Relaxed structures: amorphous W63Ir37

A learned potential made each cell by melting and quenching, and DFT then relaxed it at 0 K.

A cell of the glass, with its volume free (Ir36W62), relaxed in r2SCAN:
98
Lattice="11.5734 0 0 0 11.5734 0 0 0 11.5734" pbc="T T T"
W 10.453 2.897 0.104
W 6.545 10.546 0.423
W 8.073 3.93 0.474
W 5.702 5.023 0.64
W 6.268 7.913 0.809
W 10.796 5.703 1.011
Ir 3.53 8.174 1.288
W 6.319 1.683 1.363
W 3.793 2.494 1.351
W 1.678 0.598 1.457
Ir 1.208 3.526 1.541
W 11.25 10.15 1.755
W 3.294 5.546 1.892
W 4.546 11.23 1.94
W 8.845 11.364 1.864
W 9.266 8.28 1.995
Ir 10.85 1.346 2.072
Ir 0.827 7.549 2.074
W 7.937 5.718 2.344
W 2.285 9.915 2.697
W 10.222 3.897 2.753
Ir 7.987 2.693 2.992
Ir 5.359 6.878 2.976
Ir 6.946 9.388 2.953
W 5.718 4.255 3.215
W 1.127 5.402 3.541
Ir 3.134 3.601 3.715
Ir 5.182 1.763 3.815
W 2.882 0.846 3.868
Ir 2.78 7.486 3.885
W 7.185 0.213 3.954
W 0.797 2.411 3.956
W 10.352 6.713 3.984
W 9.454 9.915 4.173
Ir 0.313 11.437 4.221
Ir 4.744 10.452 4.36
W 7.882 7.403 4.472
W 9.723 1.498 4.618
W 0.526 8.799 4.576
Ir 8.484 4.786 4.725
W 5.146 8.139 5.243
Ir 10.955 4.201 5.255
W 7.011 2.763 5.448
W 3.575 5.598 5.412
Ir 6.044 5.636 5.458
W 2.584 10.303 5.675
W 7.047 9.802 5.786
Ir 1.874 3.858 6.086
W 0.688 6.569 6.128
W 4.463 3.05 6.24
W 9.836 8.364 6.341
W 5.317 0.421 6.353
W 8.257 0.425 6.459
W 10.74 10.858 6.52
Ir 2.498 1.087 6.625
W 11.54 1.789 6.646
Ir 2.998 7.839 6.585
W 9.559 5.887 6.942
W 9.287 3.116 7.072
W 7.31 7.554 7.249
Ir 0.802 9.059 7.293
Ir 7.239 4.687 7.439
W 0.1 4.581 7.844
Ir 4.961 9.424 7.83
W 4.969 6.715 7.861
W 6.711 2.106 8.051
Ir 8.481 9.86 8.18
W 2.567 5.664 8.275
W 2.301 3.037 8.529
Ir 4.337 1.529 8.601
Ir 0.695 0.086 8.713
Ir 4.767 4.207 8.81
W 3.114 10.919 8.781
W 9.339 0.613 8.873
Ir 0.291 6.964 9.07
Ir 9.191 7.492 9.115
W 6.466 11.225 9.144
W 11.148 2.464 9.217
W 2.637 8.32 9.169
W 10.912 9.565 9.306
Ir 8.428 3.104 9.597
Ir 6.689 8.455 9.716
W 6.945 5.564 9.794
W 9.866 5.156 9.877
Ir 4.528 6.692 10.42
Ir 0.706 4.562 10.581
W 5.822 2.647 10.661
W 4.432 9.447 10.776
Ir 1.686 2.035 10.851
W 8.803 9.819 10.936
Ir 4.01 0.481 11.044
W 10.917 0.21 11.073
W 3.244 4.379 11.063
Ir 8.146 0.98 11.163
Ir 1.613 9.987 11.185
W 1.846 6.888 11.25
W 8.423 6.808 11.505
Ir 10.996 8.16 11.457

A cell of the glass, with its volume free (Ir38W64), relaxed in r2SCAN:
102
Lattice="11.7258 0 0 0 11.7258 0 0 0 11.7258" pbc="T T T"
W 3.142 5.83 0.325
W 6.466 10.863 0.321
W 8.729 0.895 0.432
W 1.357 0.139 0.724
Ir 8.993 9.926 0.839
Ir 7.3 3.054 0.888
W 7.895 5.518 0.908
W 0.297 9.175 0.857
Ir 5.137 1.493 1.053
Ir 5.538 6.357 1.21
Ir 0.832 6.606 1.201
Ir 9.845 7.325 1.263
W 3.935 10.807 1.297
Ir 1.43 3.832 1.935
W 10.678 4.977 1.86
W 10.701 11.532 1.946
W 4.102 3.971 2.037
Ir 3.006 8.205 1.978
W 5.9 8.939 2.1
Ir 9.841 2.493 2.236
Ir 2.881 1.501 2.404
W 1.88 10.443 2.835
Ir 7.972 11.172 2.977
W 0.369 1.556 3.088
W 7.315 1.935 3.104
Ir 6.364 4.54 3.149
W 7.713 7.021 3.153
W 2.355 5.913 3.305
W 5.368 11.435 3.277
Ir 0.524 8.048 3.398
W 9.629 9.021 3.353
W 4.866 6.831 3.625
W 8.805 4.331 3.882
W 4.831 2.168 4.028
Ir 10.154 6.527 4.031
Ir 11.363 3.912 4.231
Ir 4.212 9.307 4.242
W 11.528 10.686 4.322
Ir 7.024 9.201 4.524
W 9.4 1.414 4.611
W 2.171 3.119 4.597
Ir 2.251 0.423 4.797
W 4.348 4.542 5.009
W 2.025 8.889 5.265
Ir 6.864 0.398 5.368
Ir 6.681 5.971 5.432
W 9.208 10.535 5.499
W 7.067 3.404 5.561
W 1.291 5.961 5.679
W 11.677 1.319 5.786
Ir 11.074 8.312 5.92
W 4.376 11.457 5.905
W 3.786 6.797 6.204
W 8.51 7.683 6.248
W 10.43 5.478 6.375
W 4.764 2.234 6.659
W 9.445 3.001 6.824
W 0.647 10.617 6.822
Ir 0.383 3.518 6.888
Ir 4.485 9.167 6.957
Ir 2.932 4.024 7.17
W 7.147 9.811 7.166
W 8.638 0.547 7.364
Ir 2.384 1.098 7.418
Ir 6.014 7.234 7.736
Ir 1.58 8.091 7.673
W 5.36 4.745 7.861
W 8.153 5.492 7.875
Ir 9.977 9.968 8.036
Ir 7.019 2.578 8.066
W 5.766 0.154 8.184
W 11.27 0.864 8.368
W 1.09 5.635 8.4
W 10.7 7.192 8.352
W 3.098 10.545 8.467
Ir 8.183 8.094 9
W 10.58 4.115 9.126
W 1.481 2.915 9.209
W 3.659 7.525 9.209
W 4.178 2.313 9.307
W 0.551 9.756 9.337
W 5.807 9.366 9.484
Ir 9.143 1.762 9.649
Ir 3.356 4.905 9.689
W 8.115 10.743 9.864
Ir 1.641 0.446 9.986
W 7.573 4.008 10.034
W 6.125 6.267 10.147
W 9.313 6.126 10.437
Ir 1.143 7.322 10.386
Ir 4.344 11.648 10.523
W 6.581 1.419 10.577
W 10.177 8.659 10.634
W 10.669 11.332 10.793
W 0.569 4.716 11.035
Ir 2.448 9.693 11.078
W 11.519 2.053 11.391
Ir 5.182 3.948 11.369
W 4.605 8.403 11.537
W 2.746 2.672 11.625
Ir 9.641 3.719 11.609
W 7.456 8.055 11.674

A cell of the glass, with its volume free (Ir36W62), relaxed in r2SCAN:
98
Lattice="11.5832 0 0 0 11.5832 0 0 0 11.5832" pbc="T T T"
W 1.384 3.266 0.043
W 9.801 0.126 0.202
Ir 10.414 2.968 0.316
W 5.542 5.407 0.311
W 0.786 10.438 0.34
W 5.102 1.039 0.367
Ir 3.415 9.97 0.547
W 5.967 9.064 0.647
Ir 10.597 8.331 0.659
W 8.185 6.923 0.833
Ir 3.512 7.116 0.915
W 7.647 2.356 0.988
Ir 0.602 1.134 1.33
W 2.98 4.758 1.491
W 0.66 6.099 1.507
Ir 7.28 11.323 1.522
W 3.157 1.965 1.997
Ir 1.394 8.539 2.027
W 9.472 4.329 2.344
W 8.628 9.029 2.342
Ir 6.873 4.546 2.448
Ir 6.056 7.108 2.397
W 9.84 1.537 2.548
Ir 0.554 3.56 2.49
W 10.889 10.611 2.695
W 4.736 11.359 2.705
Ir 2.19 10.992 2.839
Ir 5.905 2.084 2.863
W 3.917 8.707 2.964
W 10.883 8.019 3.432
Ir 8.536 6.473 3.479
Ir 4.003 3.979 3.608
W 2.501 6.327 3.646
Ir 6.3 9.546 3.626
W 0.995 1.479 3.888
W 8.397 11.197 3.923
Ir 11.359 5.608 3.98
W 1.728 9.017 4.593
W 10.52 3.203 4.671
Ir 3.435 1.5 4.803
W 8.258 2.064 4.874
W 1.765 3.992 4.984
W 6.368 6.32 4.982
W 6.171 0.621 5.087
W 6.015 3.652 5.094
Ir 8.507 8.694 5.051
Ir 10.585 0.536 5.208
W 4.091 10.6 5.244
Ir 3.89 7.861 5.535
W 10.915 9.621 5.535
Ir 1.575 11.314 5.696
Ir 8.449 4.624 5.763
W 1.224 6.699 5.934
W 3.896 5.394 6.038
W 10.076 6.811 6.018
W 6.314 9.203 6.233
W 8.397 11.098 6.64
W 0.949 2.221 6.759
Ir 10.974 4.509 6.808
W 4.003 2.93 6.86
W 7.835 6.995 7.276
W 9.858 1.993 7.351
W 7.224 2.15 7.521
Ir 6.379 4.675 7.515
Ir 0.742 8.818 7.555
Ir 5.789 11.461 7.593
Ir 1.81 4.743 7.665
W 5.31 7.153 7.686
Ir 9.503 8.917 7.669
W 3.912 9.492 7.7
Ir 11.577 11.397 7.75
W 2.818 0.406 7.934
W 2.713 7.208 8.326
W 8.88 4.723 8.483
W 11.414 6.635 8.542
W 4.32 4.904 8.99
Ir 9.123 11.3 9.047
W 6.844 9.259 9.067
W 4.83 1.724 9.175
W 2.397 2.773 9.173
W 11.424 3.708 9.27
W 2 10.063 9.555
W 10.848 9.579 9.826
W 0.062 1.065 9.937
W 8.995 2.292 9.889
W 6.545 3.475 9.915
Ir 6.738 6.349 9.88
W 9.225 7.298 9.957
W 4.63 10.676 9.956
W 4.414 7.963 10.217
W 2.084 5.474 10.315
W 7.085 0.428 10.368
Ir 2.56 0.837 10.963
W 1.388 7.867 10.958
Ir 10.857 5.581 11.067
Ir 8.342 9.56 11.198
Ir 4.074 3.311 11.257
Ir 8.343 4.63 11.368

A cell of the glass, with its volume free (Ir38W64), relaxed in r2SCAN:
102
Lattice="11.7243 0 0 0 11.7243 0 0 0 11.7243" pbc="T T T"
Ir 0.257 11.111 0.096
Ir 1.736 6.212 0.186
Ir 5.232 7.953 0.266
W 3.489 2.47 0.451
W 11.256 4.663 0.495
W 1.537 8.674 0.66
Ir 7.298 1.046 0.805
W 8.048 8.032 0.886
W 0.716 1.999 1.07
Ir 8.751 5.319 1.118
W 2.68 11.61 1.102
W 5.896 10.472 1.237
W 10.812 7.244 1.254
W 9.85 0.629 1.388
Ir 6.056 5.89 1.672
Ir 1.967 4.215 1.762
W 10.611 9.748 1.951
W 7.146 3.341 2.147
W 3.62 6.676 2.141
Ir 3.695 9.269 2.073
Ir 9.859 3.098 2.185
Ir 4.6 3.858 2.309
Ir 5.043 1.068 2.523
Ir 8.077 10.561 2.533
W 0.519 0.034 2.845
W 6.196 8.291 2.827
W 0.977 6.255 2.914
W 2.558 1.986 3.099
Ir 1.141 8.979 3.227
Ir 10.311 5.613 3.263
W 7.652 5.917 3.527
W 7.597 1.199 3.608
W 0.149 3.259 3.703
W 9 8.37 3.734
W 3.045 11.119 3.768
W 10.246 1.148 4.187
W 5.716 10.813 4.218
W 2.937 4.569 4.256
W 5.002 6.101 4.378
Ir 8.732 3.674 4.544
W 5.929 3.231 4.579
Ir 10.953 10.239 4.741
Ir 2.425 7.06 4.948
W 4.281 8.749 5.042
Ir 3.892 1.823 5.211
W 11.515 7.811 5.284
W 8.282 10.931 5.251
W 1.117 0.719 5.441
Ir 0.247 5.265 5.383
W 6.952 7.959 5.479
W 9.294 6.324 5.559
Ir 1.69 9.605 5.833
Ir 6.908 5.268 5.992
W 1.734 3.278 6.166
W 8.351 1.816 6.31
W 10.893 2.716 6.287
W 3.765 11.2 6.345
W 6.066 0.734 6.533
W 4.28 4.227 6.688
W 9.145 8.944 6.664
Ir 10.497 0.111 6.832
W 4.756 6.911 7.098
W 9.086 4.403 7.335
W 6.163 9.731 7.261
Ir 6.404 3.17 7.55
W 1.572 7.268 7.482
W 2.976 1.755 7.804
Ir 0.412 4.702 7.939
W 10.419 6.721 7.851
W 1.409 11.267 7.881
W 3.52 9.218 8.05
W 11.488 9.169 7.966
Ir 8.173 11.313 8.014
W 7.602 6.705 8.159
Ir 0.424 1.89 8.46
Ir 9.307 1.965 8.718
Ir 2.796 5.033 8.718
Ir 4.569 11.694 8.863
Ir 5.385 5.326 9.052
Ir 8.622 8.872 9.211
Ir 5.753 8.182 9.398
W 6.837 1.426 9.54
Ir 7.807 4.189 9.539
W 10.536 11.316 9.452
W 4.4 2.838 9.552
W 10.539 4.166 9.717
W 3.309 7.276 9.864
W 1.49 9.587 9.859
W 0.344 6.801 9.979
W 6.671 10.511 10.066
W 2.289 0.712 10.378
W 1.51 3.538 10.485
W 9.386 6.377 10.524
Ir 10.987 1.731 10.84
W 10.604 8.908 10.875
W 3.908 9.952 10.93
Ir 6.878 6.157 10.989
Ir 5.005 0.656 11.376
W 3.992 5.101 11.405
W 8.81 2.888 11.503
Ir 6.096 3.385 11.501
Ir 8.62 10.396 11.62

A cell of the glass, with its volume free (Ir38W64), relaxed in r2SCAN:
102
Lattice="11.7228 0 0 0 11.7228 0 0 0 11.7228" pbc="T T T"
Ir 6.283 9.759 0.292
W 2.19 1.334 0.38
Ir 6.908 2.975 0.523
Ir 1.577 3.972 0.632
W 11.396 9.015 0.555
W 8.893 9.363 0.55
W 3.883 10.608 0.669
W 2.299 8.396 0.919
Ir 4.859 1.228 1.037
Ir 7.167 7.285 0.97
W 7.335 0.207 1.235
W 0.619 6.462 1.243
Ir 1.11 11.025 1.441
Ir 8.34 5.04 1.501
W 3.395 5.802 1.472
Ir 10.17 0.225 1.567
W 10.879 4.449 1.828
W 9.141 2.502 2.12
Ir 5.764 4.853 2.053
W 4.885 7.868 2.129
W 0.51 2.021 2.453
W 9.676 7.38 2.472
W 3.668 3.157 2.612
W 7.324 9.237 2.843
Ir 3.062 0.69 3.04
Ir 3.044 9.717 3.024
Ir 6.334 2.132 3.079
Ir 0.439 8.75 3.064
Ir 1.653 4.644 3.227
W 5.47 11.253 3.177
W 9.855 9.986 3.294
W 8.171 0.167 3.743
W 7.009 6.657 3.663
W 2.334 7.196 3.806
W 1.031 11.202 4.029
W 9.21 5.15 4.069
Ir 11.532 6.371 4.144
W 4.277 5.512 4.199
Ir 10.649 0.775 4.398
Ir 8.605 2.656 4.605
W 11.178 3.531 4.566
W 4.629 8.432 4.585
W 6.481 4.207 4.675
W 1.667 2.05 4.945
W 4.266 2.481 5.118
W 8.905 8.09 5.058
W 6.728 9.794 5.308
W 4.179 11.445 5.544
W 6.633 1.057 5.637
Ir 11.218 9.725 5.571
W 2.111 4.516 5.849
Ir 2.233 9.615 5.78
Ir 6.105 6.827 6.149
Ir 8.744 10.996 6.254
W 8.435 5.839 6.425
Ir 3.375 6.816 6.407
W 0.888 7.427 6.434
W 9.947 1.882 6.616
W 11.038 5.34 6.565
W 0.746 0.152 6.721
Ir 7.309 3.331 6.936
W 4.703 4.553 6.864
Ir 4.706 9.048 7.123
Ir 10.199 7.951 7.275
Ir 0.384 3.157 7.401
W 2.791 2.005 7.493
W 6.264 11.06 7.718
W 7.459 8.518 7.797
W 5.323 1.802 7.878
W 3.057 10.953 7.981
Ir 0.64 9.496 8.09
Ir 1.574 5.526 8.285
Ir 10.408 11.327 8.295
W 8.147 1.131 8.392
Ir 9.372 3.93 8.36
Ir 7.078 5.452 8.665
W 5.026 6.921 8.726
Ir 2.777 8.07 8.923
W 9.459 6.398 9.128
Ir 4.115 4.015 9.221
W 10.705 1.979 9.283
Ir 1.087 0.498 9.385
W 4.96 9.851 9.638
W 6.868 3.173 9.699
W 10.085 8.956 9.705
W 1.767 2.99 9.834
W 8.016 10.515 9.864
Ir 3.691 0.847 10.071
Ir 0.547 7.523 10.214
W 7.381 7.776 10.225
W 6.191 0.563 10.445
W 11.674 4.91 10.455
W 2.129 10.034 10.51
W 2.708 5.9 10.633
W 10.882 11.246 10.887
Ir 5.61 5.479 11.028
Ir 8.769 1.284 11.088
W 9.22 3.89 11.076
W 4.562 7.83 11.241
W 11.317 2.213 11.716
W 4.166 3.471 11.719
W 9.839 6.684 11.656
